Relaxed surfaces of SiFe2Al2B6 (Cmmm)

Miller indices refer to the conventional cell with roughly a = 3.0 Å, b = 20.5 Å, c = 3.0 Å. A slab's termination, or an adsorbate's site, needn't be the most stable one. Unless it was free, the lattice is the bulk crystal's, which may come from another functional.

A (111) slab (20 Al, 60 B, 20 Fe and 10 Si atoms), relaxed in PBEsol:
110
Lattice="4.2416 0 0 2.0116 20.5743 0 0 0 24.0691" pbc="T T F"
Al 3.201 3.744 7.14
B 1.083 4.627 7.146
Al 4.207 14.031 7.14
B 2.088 14.914 7.146
B 1.16 2.972 7.191
B 2.166 13.259 7.191
Al 2.164 6.485 7.653
B 1.109 8.329 7.728
Al 3.17 16.772 7.653
B 2.115 18.617 7.728
B 4.323 1.976 8.014
Si 1.081 10.266 7.991
B 5.329 12.263 8.014
Si 2.087 20.553 7.991
Fe 3.181 8.969 8.07
Fe 4.187 19.256 8.07
Fe 2.201 1.407 8.167
B 4.229 5.493 8.18
Fe 3.207 11.695 8.167
B 5.235 15.78 8.18
B 4.256 7.215 8.339
B 5.262 17.502 8.339
B 3.322 2.81 9.223
B 4.328 13.098 9.223
Al 1.164 3.669 9.268
B 3.283 4.539 9.296
Al 2.169 13.956 9.268
B 4.289 14.827 9.296
B 3.246 7.951 9.707
B 4.252 18.238 9.707
Fe 1.047 8.679 9.877
Fe 2.053 18.966 9.877
Si 3.257 10.063 10.049
Si 4.262 20.351 10.049
Fe 0.142 1.185 10.16
B 2.277 1.848 10.201
Fe 1.148 11.472 10.16
B 3.283 12.135 10.201
B 2.235 5.283 10.439
Al 4.366 6.178 10.441
B 3.241 15.571 10.439
Al 5.372 16.466 10.441
B 2.22 6.991 10.62
B 3.226 17.278 10.62
B 1.261 2.617 11.34
B 2.267 12.904 11.34
Al 3.367 3.45 11.413
Al 4.373 13.737 11.413
B 1.248 4.325 11.486
B 2.254 14.613 11.486
B 1.221 7.776 11.79
B 2.227 18.063 11.79
Fe 3.328 8.487 11.874
Fe 4.333 18.774 11.874
Si 1.224 9.851 12.035
Si 2.23 20.138 12.035
Fe 2.356 0.929 12.195
Fe 3.362 11.216 12.195
B 0.221 1.639 12.279
B 1.227 11.926 12.279
B 4.436 5.09 12.583
B 5.442 15.377 12.583
Al 2.317 5.965 12.656
B 4.423 6.798 12.729
Al 3.323 16.252 12.656
B 5.429 17.085 12.729
B 3.464 2.424 13.449
B 4.47 12.711 13.449
Al 1.318 3.237 13.628
B 3.449 4.132 13.63
Al 2.324 13.524 13.628
B 4.455 14.419 13.63
B 3.407 7.567 13.869
Fe 1.301 8.23 13.909
B 4.413 17.854 13.869
Fe 2.306 18.517 13.909
Si 3.433 9.639 14.02
Si 4.439 19.926 14.02
Fe 0.395 0.736 14.192
Fe 1.401 11.023 14.192
B 2.438 1.464 14.362
B 3.444 11.751 14.362
B 2.401 4.876 14.773
Al 4.52 5.746 14.801
B 2.362 6.605 14.846
B 3.407 15.163 14.773
Al 5.526 16.033 14.801
B 3.368 16.892 14.846
B 1.428 2.2 15.73
B 2.434 12.487 15.73
B 1.455 3.922 15.889
Fe 3.483 8.008 15.902
B 2.461 14.21 15.889
Fe 4.488 18.295 15.902
Fe 2.503 0.446 15.999
Fe 3.509 10.733 15.999
B 1.361 7.439 16.055
Si 1.367 9.437 16.078
B 2.367 17.726 16.055
Si 2.373 19.724 16.078
B 0.334 1.086 16.341
B 1.339 11.373 16.341
Al 3.52 2.93 16.416
Al 4.526 13.217 16.416
B 4.601 4.788 16.923
Al 2.483 5.671 16.929
B 4.524 6.444 16.878
B 5.607 15.075 16.923
Al 3.489 15.958 16.929
B 5.53 16.731 16.878

A (101) slab (20 Al, 60 B, 20 Fe and 10 Si atoms, net moment 0.1 μB), relaxed in PBEsol:
110
Lattice="4.2416 0 0 0 20.465 0 0 0 23.6709" pbc="T T F"
B 1.088 4.522 6.989
B 1.088 15.943 6.989
Al 3.208 3.641 7.076
Al 3.208 16.824 7.076
B 1.174 2.875 7.205
B 1.051 8.275 7.158
Si 1.025 10.232 7.196
B 1.051 12.19 7.158
B 1.174 17.59 7.205
Al 2.133 6.443 7.28
Al 2.133 14.022 7.28
Fe 3.09 8.908 7.45
Fe 3.09 11.557 7.45
B 4.226 5.485 7.92
B 4.22 7.213 7.865
B 4.22 13.252 7.865
B 4.226 14.98 7.92
B 0.093 1.983 8.132
B 0.093 18.482 8.132
Fe 2.225 1.414 8.349
Fe 2.225 19.051 8.349
Si 0.068 0 8.358
B 3.287 4.663 9.137
B 3.287 15.802 9.137
B 3.334 2.936 9.249
Al 1.172 3.798 9.196
B 3.207 8.099 9.18
Fe 0.921 8.824 9.233
Fe 0.921 11.641 9.233
B 3.207 12.366 9.18
Al 1.172 16.667 9.196
B 3.334 17.529 9.249
Si 3.137 10.232 9.323
Al 0.112 6.423 10.091
Al 0.112 14.042 10.091
B 2.232 5.529 10.187
B 2.2 7.253 10.187
B 2.2 13.212 10.187
B 2.232 14.936 10.187
Si 2.273 0 10.329
B 2.283 2.081 10.311
B 2.283 18.384 10.311
Fe 0.148 1.398 10.358
Fe 0.148 19.067 10.358
Si 1.261 10.232 11.216
B 1.252 4.678 11.331
B 1.224 8.155 11.261
Fe 3.39 8.875 11.327
Fe 3.39 11.59 11.327
B 1.224 12.31 11.261
B 1.252 15.787 11.331
B 1.262 2.962 11.36
Al 3.372 3.795 11.356
Al 3.372 16.67 11.356
B 1.262 17.503 11.36
Fe 2.309 1.359 12.346
B 0.2 5.554 12.338
Al 2.322 6.437 12.312
B 0.191 7.271 12.309
B 0.191 13.194 12.309
Al 2.322 14.028 12.312
B 0.2 14.911 12.338
Fe 2.309 19.106 12.346
B 0.228 2.078 12.407
B 0.228 18.387 12.407
Si 0.193 0 12.45
Fe 1.306 8.834 13.311
Si 3.421 10.232 13.341
Fe 1.306 11.631 13.311
B 3.411 8.151 13.358
B 3.411 12.314 13.358
B 3.493 2.981 13.482
B 3.461 4.704 13.481
B 3.461 15.761 13.481
B 3.493 17.484 13.482
Al 1.338 3.81 13.577
Al 1.338 16.655 13.577
Si 2.551 0 14.346
Fe 0.523 1.408 14.434
B 2.359 7.297 14.42
B 2.359 13.168 14.42
Fe 0.523 19.057 14.434
B 2.483 2.133 14.489
B 2.406 5.569 14.532
Al 0.28 6.434 14.473
Al 0.28 14.031 14.473
B 2.406 14.896 14.532
B 2.483 18.332 14.489
Fe 3.468 8.819 15.319
Si 1.384 10.232 15.31
Fe 3.468 11.646 15.319
B 1.358 8.25 15.536
B 1.358 12.215 15.536
B 1.466 4.747 15.748
B 1.466 15.718 15.748
B 1.47 3.019 15.802
B 1.47 17.446 15.802
Fe 2.598 1.325 16.219
Fe 2.598 19.14 16.219
Al 3.558 3.79 16.388
Al 3.558 16.675 16.388
Si 0.422 0 16.473
B 0.397 1.958 16.51
B 0.278 7.357 16.464
B 0.278 13.108 16.464
B 0.397 18.507 16.51
Al 2.485 6.592 16.593
Al 2.485 13.873 16.593
B 0.363 5.71 16.68
B 0.363 14.755 16.68

A (021) slab (16 Al, 48 B, 16 Fe and 8 Si atoms), relaxed in PBEsol:
88
Lattice="2.921 0 0 0 21.3694 0 0 0 25.9213" pbc="T T F"
Al 1.461 15.426 7.318
Al 0 4.659 7.388
Si 1.461 11.845 7.519
B 1.461 9.877 7.702
B 0 9.003 7.875
B 1.461 19.644 7.987
B 0 20.508 8.03
B 1.461 17.862 8.241
B 0 7.244 8.257
B 1.461 6.385 8.514
Fe 0 13.398 8.469
B 0 17.007 8.48
Fe 1.461 2.826 8.578
B 0 15.377 9.131
Fe 1.461 0.081 9.168
B 1.461 4.75 9.221
Fe 0 10.8 9.298
Al 1.461 8.503 9.461
B 1.461 14.538 9.46
B 0 3.884 9.558
Al 0 18.967 9.574
Si 0 1.822 10.074
Si 1.461 12.527 10.149
Al 0 6.041 10.259
Al 1.461 16.599 10.298
B 0 21.156 10.67
B 1.461 10.53 10.782
B 1.461 20.292 10.905
B 0 9.66 10.973
Fe 0 14.249 10.994
Fe 1.461 3.593 11.171
B 0 8.011 11.366
B 1.461 18.643 11.371
B 1.461 7.174 11.571
B 0 17.789 11.598
Fe 1.461 0.877 11.83
Fe 0 11.629 11.996
B 1.461 5.516 12.053
B 0 16.124 12.096
B 0 4.667 12.314
B 1.461 15.287 12.363
Al 1.461 9.247 12.633
Al 0 19.969 12.602
Si 0 2.65 12.93
Si 1.461 13.347 12.997
Al 0 6.749 13.293
Al 1.461 17.397 13.323
B 0 0.71 13.563
B 1.461 11.33 13.611
B 1.461 21.242 13.83
Fe 1.461 4.368 13.929
B 0 10.481 13.872
Fe 0 15.12 14.095
B 1.461 19.577 14.328
B 0 8.822 14.355
B 1.461 7.986 14.56
B 0 18.723 14.555
Fe 0 12.404 14.754
Fe 1.461 1.747 14.933
B 1.461 6.336 14.953
B 0 17.074 15.021
B 0 5.466 15.144
B 1.461 16.21 15.256
Al 0 20.767 15.628
Al 1.461 9.956 15.667
Si 0 3.47 15.777
Si 1.461 14.174 15.851
B 1.461 12.112 16.368
Al 1.461 18.4 16.351
B 0 1.459 16.466
Al 0 7.494 16.465
Fe 1.461 5.197 16.629
B 0 11.247 16.705
B 1.461 0.619 16.795
Fe 0 15.915 16.758
Fe 0 13.171 17.347
B 0 9.611 17.412
B 1.461 20.359 17.446
Fe 1.461 2.598 17.457
B 1.461 8.753 17.669
B 0 19.504 17.685
B 1.461 16.859 17.896
B 0 17.722 17.939
B 1.461 6.994 18.051
B 0 6.12 18.223
Si 0 4.152 18.407
Al 1.461 11.338 18.538
Al 0 0.57 18.608

A (041) slab (16 Al, 48 B, 16 Fe and 8 Si atoms), relaxed in PBEsol:
88
Lattice="2.921 0 0 0 23.8779 0 0 0 25.2049" pbc="T T F"
B 1.461 4.285 7.502
B 0 16.224 7.502
B 0 3.436 7.631
B 1.461 15.375 7.63
Al 1.461 10.946 7.873
Al 0 22.885 7.873
B 0 1.698 8.231
B 1.461 13.637 8.231
Fe 0 5.528 8.353
Fe 1.461 17.467 8.353
B 1.461 0.894 8.636
B 0 12.833 8.636
Si 1.461 7.468 8.835
Si 0 19.407 8.835
Al 1.461 3.06 9.28
Al 0 14.999 9.279
Fe 0 9.251 9.535
Fe 1.461 21.19 9.535
B 0 11.363 9.645
B 1.461 23.302 9.645
B 1.461 5.555 9.864
B 0 17.494 9.864
B 1.461 10.618 10.168
B 0 22.557 10.167
B 0 4.741 10.27
B 1.461 16.68 10.269
Al 0 0.907 10.479
Al 1.461 12.846 10.479
Fe 0 6.849 10.812
Fe 1.461 18.787 10.812
B 0 3.209 11.056
B 1.461 15.148 11.056
Si 1.461 8.82 11.352
Si 0 20.758 11.352
B 1.461 2.416 11.458
B 0 14.355 11.458
Fe 0 10.724 11.774
Fe 1.461 22.663 11.774
Al 1.461 4.766 11.984
Al 0 16.705 11.983
B 1.461 0.901 12.299
B 0 12.84 12.299
B 1.461 7.054 12.462
B 0 18.993 12.462
B 0 0.131 12.743
B 1.461 12.07 12.743
B 0 6.284 12.906
B 1.461 18.223 12.906
Al 0 2.419 13.221
Al 1.461 14.359 13.221
Fe 0 8.4 13.431
Fe 1.461 20.34 13.431
B 0 4.77 13.747
B 1.461 16.709 13.747
Si 1.461 10.305 13.852
Si 0 22.244 13.853
B 1.461 3.977 14.149
B 0 15.915 14.149
Fe 1.461 0.337 14.393
Fe 0 12.276 14.393
Al 1.461 6.279 14.726
Al 0 18.218 14.726
B 1.461 2.445 14.936
B 0 14.383 14.935
B 1.461 8.506 15.037
B 0 20.445 15.037
B 0 1.631 15.341
B 1.461 13.57 15.341
B 0 7.761 15.56
B 1.461 19.7 15.56
Fe 0 9.874 15.669
Fe 1.461 21.813 15.669
Al 0 4.126 15.926
Al 1.461 16.065 15.925
Si 1.461 11.656 16.37
Si 0 23.595 16.37
B 0 6.291 16.569
B 1.461 18.23 16.569
Fe 1.461 1.657 16.852
Fe 0 13.596 16.852
B 1.461 5.487 16.974
B 0 17.426 16.974
Al 1.461 8.179 17.332
Al 0 20.118 17.332
B 1.461 3.75 17.575
B 0 15.689 17.574
B 0 2.901 17.703
B 1.461 14.84 17.703

A (081) slab (24 Al, 72 B, 24 Fe and 12 Si atoms), relaxed in PBEsol:
132
Lattice="2.921 0 0 0 32.0026 0 0 0 24.7515" pbc="T T F"
B 1.461 7.72 7.07
Al 0 9.443 7.138
B 0 23.722 7.07
Al 1.461 25.444 7.138
Al 1.461 5.353 7.233
B 0 12.153 7.213
Al 0 21.354 7.233
B 1.461 28.155 7.213
B 0 3.758 7.293
B 1.461 19.759 7.293
B 0 7.105 7.604
B 1.461 11.446 7.647
Si 0 15.828 7.634
B 1.461 23.106 7.604
B 0 27.447 7.647
Si 1.461 31.829 7.634
B 1.461 3.165 7.704
Fe 1.461 13.69 7.666
B 0 19.167 7.704
Fe 0 29.691 7.666
Fe 0 1.735 7.871
Fe 1.461 17.737 7.871
B 1.461 10.189 8.902
B 0 26.19 8.902
B 0 5.985 9.025
B 1.461 21.987 9.025
B 0 14.305 9.116
B 1.461 30.306 9.116
Al 1.461 7.731 9.296
Al 0 23.732 9.296
Al 0 11.905 9.38
Al 1.461 27.906 9.38
Fe 0 3.922 9.498
B 0 9.564 9.536
Fe 1.461 19.923 9.498
B 1.461 25.565 9.536
Si 1.461 1.964 9.625
Si 0 17.965 9.625
B 1.461 5.458 9.746
Fe 1.461 15.808 9.676
B 0 21.459 9.746
Fe 0 31.809 9.676
B 1.461 13.676 9.782
B 0 29.677 9.782
B 0 8.406 10.871
B 1.461 24.407 10.871
B 1.461 12.485 11.032
B 0 28.486 11.032
B 1.461 0.624 11.167
Fe 0 6.232 11.242
B 0 16.625 11.167
Fe 1.461 22.233 11.242
Al 1.461 10.123 11.27
Al 0 26.125 11.27
Al 0 14.289 11.402
Al 1.461 30.29 11.402
Si 1.461 4.203 11.463
Si 0 20.204 11.463
B 1.461 7.826 11.585
B 0 23.827 11.585
Fe 0 2.257 11.724
B 0 11.877 11.674
Fe 1.461 18.259 11.724
B 1.461 27.878 11.673
B 0 0.028 11.817
B 1.461 16.03 11.817
B 0 10.694 12.935
B 1.461 26.695 12.935
Fe 0 8.465 13.028
Fe 1.461 24.467 13.028
B 1.461 14.847 13.078
B 0 30.848 13.078
B 1.461 2.897 13.166
B 0 18.898 13.166
Si 1.461 6.519 13.289
Al 1.461 12.435 13.35
Si 0 22.521 13.289
Al 0 28.436 13.35
Al 1.461 0.599 13.481
Fe 0 4.491 13.509
Al 0 16.6 13.481
Fe 1.461 20.492 13.509
B 1.461 10.098 13.585
B 0 26.1 13.585
B 0 14.239 13.719
B 1.461 30.24 13.719
B 0 2.317 13.88
B 1.461 18.318 13.88
B 1.461 5.265 15.006
B 0 13.048 14.969
B 0 21.266 15.006
B 1.461 29.049 14.969
Si 1.461 8.759 15.126
Fe 0 10.916 15.076
Si 0 24.76 15.126
Fe 1.461 26.917 15.076
B 0 1.159 15.215
B 1.461 17.16 15.215
Fe 0 6.8 15.254
Fe 1.461 22.802 15.254
Al 1.461 14.819 15.371
Al 0 30.82 15.371
Al 1.461 2.992 15.455
Al 0 18.993 15.455
B 1.461 12.419 15.635
B 0 28.421 15.635
B 0 4.737 15.726
B 1.461 20.738 15.726
B 1.461 0.534 15.85
B 0 16.535 15.85
Fe 0 8.987 16.881
Fe 1.461 24.988 16.881
B 1.461 7.557 17.048
B 0 23.558 17.048
B 0 3.618 17.147
Si 1.461 10.896 17.118
Fe 0 13.034 17.085
B 0 15.278 17.105
B 1.461 19.619 17.147
Si 0 26.897 17.118
Fe 1.461 29.035 17.085
B 1.461 31.279 17.105
Al 1.461 5.37 17.518
B 0 6.965 17.459
B 1.461 14.57 17.538
Al 0 21.371 17.518
B 1.461 22.966 17.459
B 0 30.572 17.538
Al 0 1.279 17.614
Al 1.461 17.281 17.614
B 1.461 3.002 17.682
B 0 19.003 17.682

A (061) slab (20 Al, 60 B, 20 Fe and 10 Si atoms), relaxed in PBEsol:
110
Lattice="2.921 0 0 0 27.5558 0 0 0 27.38" pbc="T T F"
B 0 14.193 7.453
B 1.461 13.381 7.734
Fe 1.461 15.584 8.028
Si 0 17.639 8.195
B 1.461 21.599 8.38
B 1.461 11.761 8.649
Al 0 23.192 8.55
Fe 1.461 19.507 8.651
B 0 20.953 8.701
Al 1.461 9.002 8.831
B 0 25.571 8.754
Al 1.461 27.252 9.091
B 0 11.045 9.195
B 1.461 24.877 9.182
Al 0 13.287 9.415
B 0 15.885 9.501
B 1.461 2.307 9.593
B 0 1.549 9.924
B 1.461 15.15 10.052
Fe 1.461 17.331 10.202
Fe 0 3.767 10.275
Si 1.461 5.801 10.43
Si 0 19.463 10.41
B 1.461 23.553 10.406
B 0 9.785 10.468
Fe 1.461 21.441 10.593
Fe 0 7.69 10.788
B 0 0.123 10.975
Al 1.461 11.404 11.012
B 0 22.923 11.029
Al 0 25.228 10.966
B 1.461 9.155 11.136
B 1.461 13.784 11.118
B 1.461 26.969 11.511
Al 1.461 1.753 11.7
B 0 13.082 11.677
Al 0 15.485 11.718
B 0 17.845 11.729
B 1.461 4.16 11.798
B 1.461 17.17 12.314
B 0 3.458 12.362
Fe 1.461 19.326 12.369
Si 0 21.415 12.537
Fe 0 5.622 12.555
Fe 1.461 23.414 12.618
Si 1.461 7.627 12.663
Fe 0 9.568 12.662
B 1.461 25.621 12.654
B 0 11.755 12.81
B 0 24.947 13.269
Al 0 27.264 13.304
B 0 2.091 13.415
B 1.461 11.092 13.401
Al 1.461 13.424 13.399
B 1.461 15.862 13.425
B 1.461 1.392 13.971
B 0 15.178 13.96
Al 0 17.615 13.986
B 0 19.947 13.984
Al 1.461 3.775 14.081
B 1.461 6.092 14.117
B 1.461 19.283 14.575
B 0 5.418 14.731
Fe 1.461 21.471 14.722
Si 0 23.412 14.722
Fe 0 7.625 14.766
Si 1.461 9.624 14.848
Fe 1.461 25.417 14.831
B 1.461 0.025 15.024
Fe 0 11.714 15.016
B 0 13.869 15.07
B 0 26.879 15.588
Al 0 1.73 15.685
B 1.461 13.194 15.655
Al 1.461 15.555 15.666
B 1.461 17.957 15.708
B 0 4.07 15.875
B 0 21.884 16.248
B 0 17.255 16.267
B 1.461 3.36 16.41
Al 1.461 5.812 16.419
B 1.461 8.116 16.356
Al 0 19.635 16.373
Fe 1.461 23.349 16.598
Fe 0 9.598 16.792
B 1.461 21.254 16.916
B 0 7.486 16.979
Si 1.461 11.577 16.975
Si 0 25.237 16.955
Fe 1.461 27.272 17.111
Fe 0 13.708 17.182
B 0 15.889 17.332
B 1.461 1.934 17.462
B 0 1.176 17.793
B 1.461 15.154 17.884
Al 1.461 17.751 17.97
B 0 6.163 18.203
B 1.461 19.994 18.189
Al 0 3.788 18.294
B 1.461 5.468 18.631
Al 0 22.034 18.554
B 1.461 10.086 18.683
Fe 0 11.533 18.733
B 0 19.279 18.736
Al 1.461 7.847 18.835
B 0 9.441 19.005
Si 1.461 13.401 19.19
Fe 0 15.456 19.357
B 0 17.659 19.652
B 1.461 16.847 19.933

A (131) slab (24 Al, 72 B, 24 Fe and 12 Si atoms), relaxed in PBEsol:
132
Lattice="4.2416 0 0 1.7932 21.4287 0 0 0 25.4706" pbc="T T F"
B 2.103 5.88 7.216
B 5.12 16.594 7.216
Al 4.183 6.762 7.297
B 3.209 8.77 7.272
Al 2.959 17.476 7.297
B 1.985 19.485 7.272
Al 3.135 3.906 7.539
Al 1.911 14.62 7.539
B 1.093 3.054 7.597
B 2.091 7.57 7.575
B 4.11 13.768 7.597
B 5.109 18.284 7.575
Fe 1.002 9.342 7.718
Fe 4.019 20.056 7.718
B 1.054 4.73 7.885
Si 3.115 10.649 7.85
B 4.071 15.444 7.885
Si 1.891 21.363 7.85
B 4.254 1.936 8.216
B 3.03 12.651 8.216
Fe 2.142 1.298 8.27
Fe 5.159 12.013 8.27
B 1.075 8.03 9.104
B 4.092 18.744 9.104
B 4.246 5.253 9.213
B 3.022 15.968 9.213
Fe 3.09 8.726 9.445
Fe 1.866 19.441 9.445
Al 2.155 6.116 9.467
Al 5.172 16.831 9.467
B 3.27 2.465 9.566
B 2.046 13.18 9.566
Al 1.128 3.269 9.789
B 4.261 6.898 9.757
Si 1.046 10.043 9.85
Al 4.146 13.983 9.789
B 3.037 17.612 9.757
Si 4.063 20.757 9.85
B 3.258 4.126 10.027
B 2.034 14.84 10.027
Fe 0.125 0.69 10.225
Fe 3.142 11.405 10.225
B 2.257 1.327 10.366
B 1.033 12.041 10.366
B 3.269 7.444 11.088
B 2.045 18.159 11.088
B 2.239 4.662 11.304
Fe 1.114 8.124 11.334
B 5.257 15.376 11.304
Fe 4.132 18.838 11.334
Al 4.364 5.502 11.547
Al 3.14 16.217 11.547
B 1.241 1.873 11.625
B 4.259 12.587 11.625
Al 3.355 2.668 11.844
B 2.242 6.31 11.827
Si 3.25 9.442 11.751
Al 2.131 13.383 11.844
B 5.259 17.024 11.827
Si 2.026 20.156 11.751
B 1.226 3.527 12.096
B 4.244 14.241 12.096
Fe 2.339 0.047 12.183
Fe 1.114 10.762 12.183
B 0.226 0.718 12.38
B 3.243 11.432 12.38
B 1.217 6.857 13.091
B 4.234 17.571 13.091
Fe 3.346 7.527 13.288
Fe 2.121 18.241 13.288
B 4.458 4.047 13.374
B 3.234 14.762 13.374
B 3.442 1.264 13.644
Al 2.329 4.906 13.627
B 2.218 11.979 13.644
Al 5.347 15.62 13.627
Si 1.21 8.847 13.72
Si 4.228 19.561 13.72
B 4.443 5.702 13.846
B 3.219 16.416 13.846
Al 1.32 2.072 13.924
Al 4.338 12.786 13.924
Fe 3.346 10.165 14.137
Fe 2.121 20.879 14.137
B 3.445 2.912 14.167
B 2.221 13.627 14.167
B 2.415 0.13 14.383
B 1.191 10.844 14.383
B 3.427 6.247 15.104
B 2.203 16.962 15.104
Fe 1.318 6.884 15.246
Fe 4.335 17.598 15.246
B 2.426 3.448 15.444
B 1.202 14.163 15.444
Si 3.414 8.246 15.621
Si 2.19 18.96 15.621
B 1.423 0.677 15.713
Al 4.556 4.306 15.682
B 4.44 11.391 15.713
Al 3.332 15.02 15.682
B 2.414 5.109 15.905
B 5.432 15.823 15.905
Al 3.529 1.458 16.003
Fe 1.37 9.562 16.025
Al 2.305 12.172 16.003
Fe 4.387 20.277 16.025
B 1.438 2.321 16.257
B 4.455 13.035 16.257
B 3.385 10.259 16.367
B 2.161 20.973 16.367
Fe 3.542 6.276 17.201
Fe 2.318 16.99 17.201
B 1.43 5.638 17.255
B 4.448 16.352 17.255
B 0.389 2.844 17.585
Si 1.345 7.64 17.621
B 3.406 13.559 17.585
Si 4.362 18.354 17.621
Fe 3.458 8.947 17.753
Fe 2.234 19.661 17.753
B 3.593 0.005 17.895
Al 2.549 3.669 17.932
B 4.591 4.521 17.873
B 2.369 10.719 17.895
Al 1.325 14.383 17.932
B 3.367 15.235 17.873
Al 1.501 0.812 18.174
B 1.251 9.518 18.198
Al 4.518 11.527 18.174
B 4.268 20.233 18.198
B 3.582 1.694 18.255
B 2.357 12.409 18.255

A (001) slab (32 Al, 96 B, 32 Fe and 16 Si atoms), relaxed in PBEsol:
176
Lattice="5.842 0 0 0 20.465 0 0 0 26.4419" pbc="T T F"
Al 5.747 3.689 6.987
Al 4.478 6.544 6.987
Al 4.478 13.921 6.987
Al 5.747 16.776 6.987
Fe 4.434 1.213 7.612
Fe 5.79 9.02 7.612
Fe 5.79 11.445 7.612
Fe 4.434 19.252 7.612
B 1.467 4.656 8.472
B 2.915 5.577 8.472
B 2.915 14.888 8.472
B 1.467 15.809 8.472
B 2.917 2.061 8.626
B 1.47 2.918 8.553
B 4.371 4.696 8.571
B 0.012 5.537 8.571
B 2.912 7.315 8.553
B 1.465 8.171 8.626
B 1.465 12.294 8.626
B 2.912 13.15 8.553
B 0.012 14.928 8.571
B 4.371 15.769 8.571
B 1.47 17.547 8.553
B 2.917 18.404 8.626
B 0.016 2.068 8.712
B 4.367 2.965 8.662
B 0.015 7.268 8.662
B 4.367 8.165 8.713
B 4.367 12.3 8.713
B 0.015 13.197 8.662
B 4.367 17.5 8.662
B 0.016 18.397 8.712
Si 2.948 0 8.944
Si 1.434 10.232 8.944
Si 0.018 0 8.975
Si 4.364 10.232 8.975
Al 2.894 3.81 10.034
Al 1.488 6.423 10.034
Al 1.488 14.042 10.034
Al 2.894 16.655 10.034
Al 0.024 3.829 10.094
Al 4.358 6.403 10.094
Al 4.358 14.062 10.094
Al 0.024 16.636 10.094
Fe 1.467 1.388 10.255
Fe 4.396 1.416 10.327
Fe 2.915 8.844 10.255
Fe 5.828 8.817 10.327
Fe 2.915 11.621 10.255
Fe 5.828 11.648 10.327
Fe 4.396 19.049 10.327
Fe 1.467 19.077 10.255
Si 0.006 0 11.732
Si 2.927 0 11.729
B 0.005 2.088 11.735
B 2.927 2.086 11.724
B 1.466 2.964 11.684
B 4.383 2.978 11.711
B 1.463 4.679 11.658
B 4.38 4.685 11.672
B 0.003 5.548 11.672
B 2.92 5.553 11.658
B -0.001 7.254 11.711
B 2.916 7.268 11.684
B 1.455 8.147 11.724
B 4.378 8.144 11.735
Si 1.455 10.232 11.729
Si 4.377 10.232 11.732
B 1.455 12.318 11.724
B 4.378 12.321 11.735
B -0.001 13.211 11.711
B 2.916 13.197 11.684
B 0.003 14.917 11.672
B 2.92 14.912 11.658
B 1.463 15.786 11.658
B 4.38 15.78 11.672
B 1.466 17.501 11.684
B 4.383 17.487 11.711
B 0.005 18.377 11.735
B 2.927 18.379 11.724
Fe 1.468 1.373 13.217
Fe 4.389 1.373 13.225
Al 0.002 3.821 13.227
Al 2.923 3.821 13.215
Al 1.459 6.411 13.215
Al 4.38 6.411 13.227
Fe 2.914 8.86 13.217
Fe 5.835 8.86 13.225
Fe 2.914 11.605 13.217
Fe 5.835 11.605 13.225
Al 1.459 14.053 13.215
Al 4.38 14.053 13.227
Al 0.002 16.644 13.227
Al 2.923 16.644 13.215
Fe 1.468 19.092 13.217
Fe 4.389 19.092 13.225
Si 0.006 0 14.713
Si 2.927 0 14.71
B 0.006 2.086 14.718
B 2.926 2.088 14.707
B 1.462 2.978 14.731
B 2.921 7.254 14.731
B 1.457 8.144 14.707
B 4.376 8.147 14.718
Si 1.456 10.232 14.71
Si 4.376 10.232 14.713
B 1.457 12.321 14.707
B 4.376 12.318 14.718
B 2.921 13.211 14.731
B 1.462 17.487 14.731
B 0.006 18.379 14.718
B 2.926 18.377 14.707
B 4.387 2.964 14.758
B 1.459 4.685 14.77
B 4.384 4.679 14.784
B 2.924 5.548 14.77
B 5.841 5.553 14.784
B 5.837 7.268 14.758
B 5.837 13.197 14.758
B 2.924 14.917 14.77
B 5.841 14.912 14.784
B 1.459 15.78 14.77
B 4.384 15.786 14.784
B 4.387 17.501 14.758
Fe 1.475 1.416 16.115
Fe 2.907 8.817 16.115
Fe 2.907 11.648 16.115
Fe 1.475 19.049 16.115
Fe 4.388 1.388 16.187
Fe 5.836 8.844 16.187
Fe 5.836 11.621 16.187
Fe 4.388 19.077 16.187
Al 2.945 3.829 16.348
Al 1.437 6.403 16.347
Al 1.437 14.062 16.347
Al 2.945 16.636 16.348
Al 5.815 3.81 16.408
Al 4.409 6.423 16.408
Al 4.409 14.042 16.408
Al 5.815 16.655 16.408
Si 0.027 0 17.498
Si 2.939 0 17.467
Si 1.443 10.232 17.467
Si 4.355 10.232 17.498
B 2.937 2.068 17.73
B 1.446 8.165 17.729
B 1.446 12.3 17.729
B 2.937 18.397 17.73
B 5.838 2.061 17.816
B 1.446 2.965 17.78
B 2.936 7.268 17.78
B 4.386 8.171 17.816
B 4.386 12.294 17.816
B 2.936 13.197 17.78
B 1.446 17.5 17.78
B 5.838 18.404 17.816
B 4.391 2.918 17.889
B 1.45 4.696 17.871
B 2.933 5.537 17.871
B 5.833 7.315 17.889
B 5.833 13.15 17.889
B 2.933 14.928 17.871
B 1.45 15.769 17.871
B 4.391 17.547 17.889
B 4.388 4.656 17.97
B 5.836 5.577 17.97
B 5.836 14.888 17.97
B 4.388 15.809 17.97
Fe 1.513 1.213 18.83
Fe 2.869 9.02 18.83
Fe 2.869 11.445 18.83
Fe 1.513 19.252 18.83
Al 2.826 3.689 19.455
Al 1.556 6.544 19.455
Al 1.556 13.921 19.455
Al 2.826 16.776 19.455
